Relaxed structures from a DFT study of the aqueous equilibrium [Cu(H2O)6]²⁺ + C7H5O2⁻ ⇌ [Cu(C7H5O2)(H2O)5]⁺ + H2O; ligand, in any protonation state: benzoate

They can include metastable forms and fragments. Learned potentials proposed many of the starting structures.

A dissolved species (7 C, 1 Cu, 15 H and 7 O atoms, charge +1, doublet), relaxed in B3LYP-D4 in a continuum of water:
30
pbc="F F F"
Cu -1.309 1.723 -0.361
O -0.09 0.202 -0.22
C 0.146 -0.539 0.801
C 1.167 -1.622 0.614
C 1.805 -1.799 -0.625
C 2.754 -2.81 -0.787
C 3.073 -3.651 0.286
C 2.44 -3.479 1.522
C 1.49 -2.469 1.686
O -0.421 -0.403 1.912
H 1.556 -1.142 -1.459
H 3.247 -2.943 -1.753
H 3.816 -4.443 0.158
H 2.687 -4.134 2.361
H 0.995 -2.331 2.649
O -3.044 0.38 -1.227
O 0.267 3.252 0.523
O -0.472 2.059 -2.213
O -2.532 3.305 -0.749
O -2.076 1.522 1.504
H -2.749 -0.541 -1.294
H -3.295 0.622 -2.132
H 0.308 3.186 1.49
H 1.168 3.047 0.227
H -1.124 2.25 -2.908
H 0.015 1.276 -2.521
H -3.26 3.382 -0.11
H -2.051 4.148 -0.69
H -1.517 0.745 1.835
H -2.994 1.207 1.478

A dissolved species (7 C, 1 Cu, 13 H and 6 O atoms, charge +1, doublet), relaxed in B3LYP-D4 in a continuum of water:
27
pbc="F F F"
Cu 0.561 -1.756 -1.545
O 0.363 -0.182 -0.425
C 0.371 -0.102 0.858
C 0.103 1.253 1.437
C -0.159 2.353 0.603
C -0.406 3.61 1.156
C -0.394 3.779 2.546
C -0.133 2.687 3.382
C 0.114 1.429 2.831
O 0.59 -1.075 1.618
H -0.167 2.218 -0.479
H -0.609 4.461 0.502
H -0.587 4.765 2.978
H -0.123 2.818 4.467
H 0.319 0.576 3.479
O 1.118 -2.944 -0.042
O 1.062 -3.221 -2.843
O -1.637 -2.314 -1.556
O 0.562 -0.473 -3.119
H 0.923 -2.35 0.758
H -2.005 -2.484 -2.438
H 0.904 -4.118 -2.502
H 0.14 0.373 -2.89
H 0.615 -3.185 -3.705
H 0.553 -3.73 0.04
H -2.188 -1.603 -1.191
H 0.108 -0.788 -3.919

A dissolved species (7 C, 1 Cu, 13 H and 6 O atoms, charge +1, doublet), relaxed in B3LYP-D4 in a continuum of water:
27
pbc="F F F"
Cu 0.528 -1.817 -1.489
O 0.366 -0.246 -0.356
C 0.115 -0.186 0.904
C -0.043 1.187 1.482
C 0.072 2.326 0.667
C -0.08 3.6 1.217
C -0.346 3.746 2.584
C -0.46 2.615 3.4
C -0.31 1.34 2.852
O 0 -1.193 1.643
H 0.279 2.209 -0.397
H 0.01 4.482 0.579
H -0.464 4.744 3.013
H -0.668 2.727 4.467
H -0.398 0.456 3.485
O 0.48 -3.113 0.026
O 0.944 -3.338 -2.757
O -1.674 -1.919 -2.013
O 1.123 -0.54 -2.948
H 0.247 -2.498 0.801
H -1.846 -2.182 -2.932
H 1.615 -3.137 -3.432
H 0.921 0.38 -2.704
H 1.256 -4.142 -2.307
H -0.247 -3.753 -0.058
H -2.125 -1.066 -1.911
H 0.705 -0.683 -3.814

A dissolved species (7 C, 1 Cu, 11 H and 5 O atoms, charge +1, doublet), relaxed in B3LYP-D4 in a continuum of water:
24
pbc="F F F"
Cu -0.792 0.598 -2.138
O 0.206 1.184 -0.485
C 0.267 -0.036 -0.107
C 0.89 -0.427 1.169
C 0.937 -1.781 1.542
C 1.526 -2.148 2.751
C 2.07 -1.167 3.59
C 2.025 0.183 3.221
C 1.437 0.556 2.013
O -0.249 -0.897 -0.9
H 0.511 -2.539 0.882
H 1.564 -3.2 3.042
H 2.531 -1.456 4.538
H 2.45 0.946 3.878
H 1.397 1.605 1.717
O -0.667 2.292 -3.206
O -1.288 -0.478 -3.756
O -2.898 0.927 -1.438
H -0.784 3.103 -2.683
H -1.919 -0.045 -4.357
H -3.276 0.14 -1.012
H -1.297 2.361 -3.944
H -2.964 1.625 -0.765
H -1.675 -1.347 -3.551

A dissolved species (7 C, 1 Cu, 11 H and 5 O atoms, charge +1, doublet), relaxed in B3LYP-D4 in a continuum of water:
24
pbc="F F F"
Cu -0.789 0.616 -2.14
O 0.215 1.189 -0.487
C 0.271 -0.033 -0.115
C 0.891 -0.434 1.16
C 0.928 -1.79 1.526
C 1.512 -2.166 2.735
C 2.06 -1.193 3.58
C 2.024 0.159 3.217
C 1.441 0.541 2.009
O -0.249 -0.888 -0.913
H 0.498 -2.542 0.861
H 1.542 -3.22 3.021
H 2.517 -1.49 4.527
H 2.452 0.916 3.878
H 1.409 1.592 1.718
O -0.669 2.313 -3.205
O -1.295 -0.453 -3.762
O -2.893 0.952 -1.435
H -0.652 3.12 -2.662
H -1.977 -0.049 -4.325
H -3.289 0.151 -1.055
H -1.384 2.446 -3.851
H -2.945 1.611 -0.724
H -1.619 -1.348 -3.559

A dissolved species with 12 outer waters (7 C, 1 Cu, 39 H and 19 O atoms, charge +1, doublet), relaxed in B3LYP-D4 in a continuum of water:
66
pbc="F F F"
Cu 0.089 1.502 0.398
O 1.518 0.109 0.243
C 1.582 -1.009 0.862
C 2.49 -2.05 0.284
C 2.995 -1.912 -1.02
C 3.811 -2.904 -1.566
C 4.141 -4.035 -0.81
C 3.651 -4.171 0.494
C 2.825 -3.186 1.038
O 0.926 -1.263 1.905
H 2.733 -1.034 -1.612
H 4.191 -2.795 -2.585
H 4.783 -4.809 -1.236
H 3.913 -5.05 1.088
H 2.443 -3.291 2.054
O -1.553 0.042 -0.275
O 1.841 3.259 0.947
O 0.556 2.052 -1.519
O -1.29 2.959 0.548
O -0.161 1.069 2.357
H -1.454 -0.94 -0.234
H -1.917 0.225 -1.169
H 2.022 3.079 1.898
H 2.602 2.925 0.435
H 0.357 1.322 -2.165
H 1.533 2.144 -1.55
H -2.08 2.847 -0.046
H -0.886 3.838 0.325
H 0.136 0.116 2.39
H -1.1 1.122 2.7
O 3.298 1.832 -0.954
H 2.953 0.995 -0.576
H 4.103 1.606 -1.442
O -0.019 0.105 -3.298
H 0.436 0.131 -4.153
H 0.029 -0.84 -2.982
O -3.484 2.616 -0.991
H -3.214 2.016 -1.723
H -3.804 3.424 -1.42
O -2.599 0.715 -2.781
H -3.203 0.059 -3.16
H -1.709 0.527 -3.169
O 1.881 2.48 3.583
H 1.081 1.977 3.308
H 1.563 3.147 4.21
O -1.687 -2.676 -0.254
H -1.317 -3.075 0.571
H -2.664 -2.616 -0.128
O -0.011 -2.449 -2.427
H 0.863 -2.677 -2.073
H -0.629 -2.562 -1.666
O -3.886 0.45 0.988
H -2.991 0.305 0.576
H -4.231 1.204 0.478
O -4.389 -2.2 0.191
H -4.953 -2.236 -0.597
H -4.363 -1.249 0.444
O -0.523 -3.571 2.063
H 0.096 -2.802 2.087
H 0.046 -4.345 1.937
O 0.153 5.212 0.155
H 0.908 4.625 0.408
H 0.306 5.439 -0.775
O -2.648 1.191 3.309
H -3.21 0.987 2.52
H -2.88 2.098 3.562
